Relaxed structures: P-4m2 InGaP2(001) [zincblende (100)] on P-3m1 CaZn2As2(10-11)

6 cells of InGaP2(001) on 3 of CaZn2As2(10-11), with [100] along [2-1-1-3]; the film is strained by +4.8% and −2.7% in the plane and −0.8% along its normal. The learned potential PET-MAD placed the film on the substrate, for up to three pairs of terminations. DFT then relaxed up to 6 Å on each side of the interface, with the rest of the substrate held and the rest of the film rigid, and the same atoms of each slab alone.

The interface (42 As, 21 Ca, 24 Ga, 24 In, 48 P and 42 Zn atoms), relaxed in r2SCAN+rVV10:
201
Lattice="2.0668 7.8292 0 -12.4007 0 0 0 0 56" pbc="T T F"
Zn -8.271 2.436 6.605
Zn -4.137 2.436 6.605
Zn -0.004 2.436 6.605
As -10.339 3.704 6.724
As -6.205 3.704 6.724
As -2.072 3.704 6.724
Ca -8.276 5.819 7.046
Ca -4.143 5.819 7.046
Ca -0.009 5.819 7.046
As -8.276 0.099 7.17
As -4.142 0.099 7.17
As -0.009 0.099 7.17
Zn -10.341 1.232 8.074
Zn -6.207 1.232 8.074
Zn -2.074 1.232 8.074
Zn -10.334 4.061 9.226
Zn -6.2 4.061 9.226
Zn -2.067 4.061 9.226
As -8.27 5.314 9.955
As -4.136 5.314 9.955
As -0.003 5.314 9.955
Ca -10.338 7.471 10.194
Ca -6.205 7.471 10.194
Ca -2.071 7.471 10.194
As -10.337 1.788 10.477
As -6.203 1.788 10.477
As -2.07 1.788 10.477
Zn -8.267 3.026 11.141
Zn -4.134 3.026 11.141
Zn 0 3.026 11.141
Zn -8.267 5.731 12.434
Zn -4.134 5.731 12.434
Zn 0 5.731 12.434
As -10.334 6.963 13.142
As -6.2 6.963 13.142
As -2.067 6.963 13.142
Ca -10.334 1.282 13.38
Ca -6.2 1.282 13.38
Ca -2.067 1.282 13.38
As -8.267 3.43 13.617
As -4.134 3.43 13.617
As 0 3.43 13.617
Zn -10.334 4.662 14.325
Zn -6.2 4.662 14.325
Zn -2.067 4.662 14.325
Zn -10.334 7.367 15.618
Zn -6.2 7.367 15.618
Zn -2.067 7.367 15.618
As -10.334 0.77 16.326
As -6.2 0.77 16.326
As -2.067 0.77 16.326
Ca -8.267 2.919 16.563
Ca -4.134 2.919 16.563
Ca 0 2.919 16.563
As -10.334 5.067 16.8
As -6.2 5.067 16.8
As -2.067 5.067 16.8
Zn -8.267 6.299 17.509
Zn -4.134 6.299 17.509
Zn 0 6.299 17.509
Zn -10.334 1.175 18.801
Zn -6.2 1.175 18.801
Zn -2.067 1.175 18.801
As -8.267 2.407 19.509
As -4.134 2.407 19.509
As 0 2.407 19.509
Ca -10.334 4.556 19.747
Ca -6.2 4.556 19.747
Ca -2.067 4.556 19.747
As -8.267 6.704 19.984
As -4.134 6.704 19.984
As 0 6.704 19.984
Zn -8.267 0.107 20.692
Zn -4.134 0.107 20.692
Zn 0 0.107 20.692
Zn -8.267 2.812 21.985
Zn -4.134 2.812 21.985
Zn 0 2.812 21.985
As -6.192 4.072 22.598
As -10.362 4.049 22.733
As -2.087 4.058 22.728
Ca -8.242 6.212 22.865
Ca -4.15 6.188 22.927
Ca -0.016 6.197 22.961
As -8.191 0.523 23.173
As -4.146 0.489 23.154
As 0.046 0.484 23.169
Zn -10.262 1.705 23.776
Zn -2.037 1.68 23.766
Zn -6.153 1.834 23.885
Zn -6.231 4.526 25.014
Zn -2.155 4.378 25.218
Zn -10.285 4.703 25.17
As -8.203 5.887 25.724
Ca -4.283 0.005 26.112
As -4.249 5.612 26.08
As -0.127 5.606 26.078
Ca -8.185 0.129 26.245
As -1.952 1.909 26.184
As -10.18 2.346 26.22
As -6.163 2.291 26.35
Ca -10.194 7.794 26.283
Zn -3.888 3.044 26.882
Zn -0.052 3.234 27.044
Zn -8.045 3.843 27.035
Ga -5.049 4.728 28.381
Ga -0.23 6.661 28.363
Ga -9.937 1.803 28.597
P -2.239 7.567 29.027
P -7.21 4.83 29.141
P -10.502 6.389 29.109
P -7.961 0.848 29.159
P -3.127 3.681 29.154
P 0.434 2.549 29.303
In -3.772 1.696 30.612
In -7.488 2.874 30.729
In 1.153 4.505 30.743
In -2.734 5.701 30.7
In -6.672 6.856 30.722
In -0.067 0.465 30.763
P -4.683 6.268 32.236
P -1.951 1.075 32.284
P -5.61 2.313 32.276
P -9.403 3.655 32.254
P -0.84 4.997 32.25
P -8.488 7.598 32.291
Ga -6.191 0.402 33.556
Ga -9.98 1.707 33.556
Ga -1.369 3.012 33.556
Ga -5.158 4.317 33.556
Ga -8.947 5.622 33.556
Ga -0.335 6.926 33.556
P -8.087 1.053 34.86
P 0.525 2.358 34.86
P -3.264 3.663 34.86
P -7.053 4.968 34.86
P 1.558 6.273 34.86
P -2.231 7.578 34.86
In 0.007 0.402 36.386
In -3.782 1.707 36.386
In -7.571 3.011 36.386
In 1.041 4.316 36.386
In -2.748 5.621 36.386
In -6.537 6.926 36.386
P -1.887 1.055 37.93
P -5.676 2.36 37.93
P -9.465 3.665 37.93
P -0.854 4.969 37.93
P -4.643 6.274 37.93
P -8.432 7.579 37.93
Ga -6.191 0.402 39.22
Ga -9.98 1.707 39.22
Ga -1.369 3.012 39.22
Ga -5.158 4.317 39.22
Ga -8.947 5.622 39.22
Ga -0.335 6.926 39.22
P -8.087 1.053 40.525
P 0.525 2.358 40.525
P -3.264 3.663 40.525
P -7.053 4.968 40.525
P 1.558 6.273 40.525
P -2.231 7.578 40.525
In 0.007 0.402 42.051
In -3.782 1.707 42.051
In -7.571 3.011 42.051
In 1.041 4.316 42.051
In -2.748 5.621 42.051
In -6.537 6.926 42.051
P -1.887 1.055 43.594
P -5.676 2.36 43.594
P -9.465 3.665 43.594
P -0.854 4.969 43.594
P -4.643 6.274 43.594
P -8.432 7.579 43.594
Ga -6.191 0.402 44.885
Ga -9.98 1.707 44.885
Ga -1.369 3.012 44.885
Ga -5.158 4.317 44.885
Ga -8.947 5.622 44.885
Ga -0.335 6.926 44.885
P -8.088 1.064 46.179
P 0.524 2.341 46.18
P -3.265 3.674 46.179
P -7.054 4.95 46.18
P 1.557 6.283 46.179
P -2.231 7.56 46.18
In 0.006 0.399 47.743
In -3.78 1.703 47.685
In -7.572 3.008 47.743
In 1.042 4.313 47.685
In -2.749 5.618 47.743
In -6.536 6.922 47.685
P -1.959 0.901 49.348
P -5.601 2.506 49.348
P -9.537 3.511 49.348
P -0.779 5.116 49.348
P -4.715 6.12 49.348
P -8.357 7.726 49.348
Ga -6.187 0.398 49.423
Ga -1.365 3.008 49.423
Ga -8.943 5.618 49.423

The strained slab of P-4m2 InGaP2(001) [zincblende (100)] alone (24 Ga, 24 In and 48 P atoms), relaxed in r2SCAN+rVV10:
96
Lattice="2.0668 7.8292 0 -12.4007 0 0 0 0 33.6" pbc="T T F"
Ga -9.969 1.703 6.596
Ga -5.147 4.313 6.597
Ga -0.325 6.923 6.596
P -7.89 1.026 6.69
P 0.353 2.385 6.691
P -3.068 3.635 6.69
P -7.226 4.995 6.691
P -10.645 6.246 6.69
P -2.403 7.604 6.692
In 0.015 0.4 8.335
In -3.774 1.706 8.276
In -7.564 3.01 8.335
In 1.049 4.317 8.275
In -2.742 5.62 8.336
In -6.53 6.926 8.275
P -1.893 1.06 9.859
P -5.657 2.35 9.859
P -9.472 3.67 9.859
P -0.835 4.96 9.859
P -4.65 6.28 9.859
P -8.412 7.57 9.859
Ga -6.184 0.399 11.137
Ga -9.973 1.703 11.137
Ga -1.361 3.008 11.137
Ga -5.151 4.313 11.137
Ga -8.94 5.618 11.137
Ga -0.328 6.923 11.137
P -8.08 1.05 12.441
P 0.532 2.355 12.441
P -3.257 3.659 12.441
P -7.046 4.964 12.441
P 1.565 6.269 12.441
P -2.224 7.574 12.441
In 0.015 0.398 13.967
In -3.774 1.703 13.967
In -7.564 3.008 13.967
In 1.048 4.313 13.967
In -2.741 5.618 13.967
In -6.53 6.923 13.967
P -1.88 1.051 15.511
P -5.669 2.356 15.511
P -9.458 3.661 15.511
P -0.847 4.966 15.511
P -4.636 6.271 15.511
P -8.425 7.576 15.511
Ga -6.184 0.399 16.802
Ga -9.973 1.703 16.802
Ga -1.361 3.008 16.802
Ga -5.151 4.313 16.802
Ga -8.94 5.618 16.802
Ga -0.328 6.923 16.802
P -8.08 1.05 18.106
P 0.532 2.355 18.106
P -3.257 3.659 18.106
P -7.046 4.964 18.106
P 1.565 6.269 18.106
P -2.224 7.574 18.106
In 0.015 0.398 19.632
In -3.774 1.703 19.632
In -7.564 3.008 19.632
In 1.048 4.313 19.632
In -2.741 5.618 19.632
In -6.53 6.923 19.632
P -1.88 1.051 21.175
P -5.669 2.356 21.175
P -9.458 3.661 21.175
P -0.847 4.966 21.175
P -4.636 6.271 21.175
P -8.425 7.576 21.175
Ga -6.184 0.399 22.466
Ga -9.973 1.703 22.466
Ga -1.361 3.008 22.466
Ga -5.151 4.313 22.466
Ga -8.94 5.618 22.466
Ga -0.328 6.923 22.466
P -8.08 1.06 23.761
P 0.531 2.337 23.761
P -3.258 3.67 23.761
P -7.047 4.947 23.761
P 1.565 6.28 23.761
P -2.224 7.557 23.761
In 0.014 0.395 25.324
In -3.773 1.699 25.267
In -7.565 3.005 25.324
In 1.05 4.309 25.267
In -2.742 5.615 25.324
In -6.529 6.919 25.267
P -1.952 0.897 26.929
P -5.594 2.503 26.929
P -9.53 3.507 26.929
P -0.772 5.112 26.929
P -4.708 6.117 26.929
P -8.35 7.722 26.929
Ga -6.18 0.395 27.004
Ga -1.357 3.004 27.004
Ga -8.936 5.614 27.004

The interface (42 As, 21 Ca, 24 Ga, 24 In, 48 P and 42 Zn atoms), relaxed in r2SCAN+rVV10:
201
Lattice="2.0668 7.8292 0 -12.4007 0 0 0 0 56" pbc="T T F"
Zn -8.271 2.436 6.63
Zn -4.137 2.436 6.63
Zn -0.004 2.436 6.63
As -10.339 3.704 6.749
As -6.205 3.704 6.749
As -2.072 3.704 6.749
Ca -8.276 5.819 7.072
Ca -4.143 5.819 7.072
Ca -0.009 5.819 7.072
As -8.276 0.099 7.195
As -4.142 0.099 7.195
As -0.009 0.099 7.195
Zn -10.341 1.232 8.099
Zn -6.207 1.232 8.099
Zn -2.074 1.232 8.099
Zn -10.334 4.061 9.251
Zn -6.2 4.061 9.251
Zn -2.067 4.061 9.251
As -8.27 5.314 9.98
As -4.136 5.314 9.98
As -0.003 5.314 9.98
Ca -10.338 7.471 10.219
Ca -6.205 7.471 10.219
Ca -2.071 7.471 10.219
As -10.337 1.788 10.503
As -6.203 1.788 10.503
As -2.07 1.788 10.503
Zn -8.267 3.026 11.166
Zn -4.134 3.026 11.166
Zn 0 3.026 11.166
Zn -8.267 5.731 12.459
Zn -4.134 5.731 12.459
Zn 0 5.731 12.459
As -10.334 6.963 13.167
As -6.2 6.963 13.167
As -2.067 6.963 13.167
Ca -10.334 1.282 13.405
Ca -6.2 1.282 13.405
Ca -2.067 1.282 13.405
As -8.267 3.43 13.642
As -4.134 3.43 13.642
As 0 3.43 13.642
Zn -10.334 4.662 14.35
Zn -6.2 4.662 14.35
Zn -2.067 4.662 14.35
Zn -10.334 7.367 15.643
Zn -6.2 7.367 15.643
Zn -2.067 7.367 15.643
As -10.334 0.77 16.351
As -6.2 0.77 16.351
As -2.067 0.77 16.351
Ca -8.267 2.919 16.588
Ca -4.134 2.919 16.588
Ca 0 2.919 16.588
As -10.334 5.067 16.826
As -6.2 5.067 16.826
As -2.067 5.067 16.826
Zn -8.267 6.299 17.534
Zn -4.134 6.299 17.534
Zn 0 6.299 17.534
Zn -10.334 1.175 18.826
Zn -6.2 1.175 18.826
Zn -2.067 1.175 18.826
As -8.267 2.407 19.535
As -4.134 2.407 19.535
As 0 2.407 19.535
Ca -10.334 4.556 19.772
Ca -6.2 4.556 19.772
Ca -2.067 4.556 19.772
As -8.267 6.704 20.009
As -4.134 6.704 20.009
As 0 6.704 20.009
Zn -8.267 0.107 20.717
Zn -4.134 0.107 20.717
Zn 0 0.107 20.717
Zn -8.267 2.812 22.01
Zn -4.134 2.812 22.01
Zn 0 2.812 22.01
As -2.06 4.068 22.629
As -10.354 4.039 22.748
As -6.22 4.059 22.737
Ca -4.102 6.213 22.905
Ca -0.016 6.192 22.945
Ca -8.289 6.19 22.98
As -8.228 0.482 23.193
As -4.061 0.532 23.211
As -0.022 0.498 23.187
Zn -10.313 1.668 23.819
Zn -6.14 1.718 23.799
Zn -2.028 1.849 23.939
Zn -2.088 4.517 25.048
Zn -10.411 4.343 25.226
Zn -6.119 4.664 25.18
As -4.045 5.878 25.785
As -8.384 5.564 26.028
As -0.069 5.64 26.004
Ca -0.171 0.031 26.129
As -6.065 2.336 26.232
Ca -6.069 7.767 26.242
Ca -4.035 0.164 26.28
As -10.222 1.875 26.254
As -2.015 2.332 26.435
Zn 0.296 3.045 27.027
Zn -8.312 3.205 27.096
Zn -3.93 3.868 27.141
In -0.984 4.89 28.457
In -8.591 6.674 28.458
In -5.856 1.769 28.808
P 1.643 7.614 29.205
P -3.71 0.758 29.338
P -11.358 3.627 29.324
P -6.338 6.369 29.329
P -3.278 4.836 29.363
P -8.051 2.615 29.451
Ga 0.294 1.691 30.575
Ga 1.343 5.674 30.644
Ga -8.407 0.457 30.72
Ga -3.377 2.866 30.695
Ga -7.182 4.471 30.706
Ga -2.571 6.889 30.719
P -10.279 1.067 32.004
P -1.521 2.317 32.01
P -5.324 3.636 31.983
P -9.163 5.005 31.986
P -0.6 6.245 31.979
P -4.416 7.615 32.019
In -2.116 0.4 33.525
In -5.905 1.705 33.525
In -9.694 3.01 33.525
In -1.082 4.314 33.525
In -4.872 5.619 33.525
In -8.661 6.924 33.525
P -4.011 1.053 35.068
P -7.8 2.358 35.068
P 0.812 3.663 35.068
P -2.977 4.968 35.068
P -6.766 6.272 35.068
P 1.845 7.577 35.068
Ga -8.314 0.4 36.359
Ga 0.297 1.705 36.359
Ga -3.492 3.01 36.359
Ga -7.281 4.315 36.359
Ga 1.331 5.62 36.359
Ga -2.459 6.925 36.359
P -10.21 1.052 37.663
P -1.598 2.356 37.663
P -5.388 3.661 37.663
P -9.177 4.966 37.663
P -0.565 6.271 37.663
P -4.354 7.576 37.663
In -2.116 0.4 39.189
In -5.905 1.705 39.189
In -9.694 3.01 39.189
In -1.082 4.314 39.189
In -4.872 5.619 39.189
In -8.661 6.924 39.189
P -4.011 1.053 40.733
P -7.8 2.358 40.733
P 0.812 3.663 40.733
P -2.977 4.968 40.733
P -6.766 6.272 40.733
P 1.845 7.577 40.733
Ga -8.314 0.4 42.023
Ga 0.297 1.705 42.023
Ga -3.492 3.01 42.023
Ga -7.281 4.315 42.023
Ga 1.331 5.62 42.023
Ga -2.459 6.925 42.023
P -10.21 1.052 43.328
P -1.598 2.356 43.328
P -5.388 3.661 43.328
P -9.177 4.966 43.328
P -0.565 6.271 43.328
P -4.354 7.576 43.328
In -2.116 0.4 44.854
In -5.905 1.705 44.854
In -9.694 3.01 44.854
In -1.082 4.314 44.854
In -4.872 5.619 44.854
In -8.661 6.924 44.854
P -3.995 1.058 46.392
P -7.815 2.349 46.393
P 0.828 3.668 46.392
P -2.992 4.959 46.393
P -6.751 6.278 46.392
P 1.83 7.569 46.393
Ga -8.317 0.4 47.732
Ga 0.292 1.708 47.683
Ga -3.495 3.009 47.732
Ga -7.287 4.317 47.683
Ga 1.328 5.619 47.732
Ga -2.464 6.927 47.683
P -6.299 0.073 49.099
P -10.335 0.739 49.093
P -1.477 2.683 49.099
P -5.512 3.348 49.093
P -9.055 5.293 49.099
P -0.69 5.958 49.093
In -2.112 0.406 49.406
In -9.69 3.016 49.406
In -4.868 5.626 49.406

The strained slab of P-4m2 InGaP2(001) [zincblende (100)] alone (24 Ga, 24 In and 48 P atoms), relaxed in r2SCAN+rVV10:
96
Lattice="2.0668 7.8292 0 -12.4007 0 0 0 0 33.6" pbc="T T F"
In -5.901 1.697 6.536
In -1.079 4.306 6.533
In -8.657 6.916 6.533
P -3.664 0.973 6.905
P -8.137 2.425 6.905
P -11.242 3.583 6.902
P -3.315 5.034 6.902
P -6.42 6.192 6.902
P 1.508 7.644 6.903
Ga -8.313 0.394 8.306
Ga 0.3 1.699 8.256
Ga -3.49 3.005 8.306
Ga -7.278 4.309 8.257
Ga 1.333 5.614 8.305
Ga -2.456 6.917 8.257
P -10.22 1.042 9.611
P -1.581 2.357 9.61
P -5.397 3.652 9.611
P -9.16 4.967 9.61
P -0.575 6.262 9.611
P -4.337 7.577 9.61
In -2.114 0.395 11.138
In -5.903 1.7 11.138
In -9.692 3.005 11.138
In -1.081 4.31 11.138
In -4.87 5.615 11.138
In -8.659 6.92 11.138
P -4.009 1.049 12.681
P -7.798 2.353 12.681
P 0.814 3.658 12.681
P -2.975 4.963 12.681
P -6.765 6.268 12.681
P 1.847 7.573 12.681
Ga -8.313 0.396 13.972
Ga 0.299 1.701 13.972
Ga -3.49 3.006 13.972
Ga -7.279 4.31 13.972
Ga 1.332 5.615 13.972
Ga -2.457 6.92 13.972
P -10.208 1.047 15.276
P -1.597 2.352 15.276
P -5.386 3.657 15.276
P -9.175 4.962 15.276
P -0.563 6.266 15.276
P -4.353 7.571 15.276
In -2.114 0.395 16.802
In -5.903 1.7 16.802
In -9.692 3.005 16.802
In -1.081 4.31 16.802
In -4.87 5.615 16.802
In -8.659 6.92 16.802
P -4.009 1.049 18.346
P -7.798 2.353 18.346
P 0.814 3.658 18.346
P -2.975 4.963 18.346
P -6.765 6.268 18.346
P 1.847 7.573 18.346
Ga -8.313 0.396 19.637
Ga 0.299 1.701 19.637
Ga -3.49 3.006 19.637
Ga -7.279 4.31 19.637
Ga 1.332 5.615 19.637
Ga -2.457 6.92 19.637
P -10.208 1.047 20.941
P -1.597 2.352 20.941
P -5.386 3.657 20.941
P -9.175 4.962 20.941
P -0.563 6.266 20.941
P -4.353 7.571 20.941
In -2.114 0.395 22.467
In -5.903 1.7 22.467
In -9.692 3.005 22.467
In -1.081 4.31 22.467
In -4.87 5.615 22.467
In -8.659 6.92 22.467
P -3.993 1.054 24.006
P -7.813 2.345 24.006
P 0.829 3.664 24.006
P -2.991 4.955 24.006
P -6.749 6.273 24.006
P 1.832 7.564 24.006
Ga -8.315 0.395 25.345
Ga 0.293 1.703 25.297
Ga -3.493 3.005 25.345
Ga -7.285 4.313 25.297
Ga 1.33 5.615 25.345
Ga -2.462 6.923 25.297
P -6.297 0.069 26.712
P -10.333 0.734 26.707
P -1.475 2.678 26.712
P -5.511 3.344 26.707
P -9.053 5.288 26.712
P -0.688 5.954 26.707
In -2.11 0.402 27.019
In -9.688 3.012 27.019
In -4.866 5.621 27.019
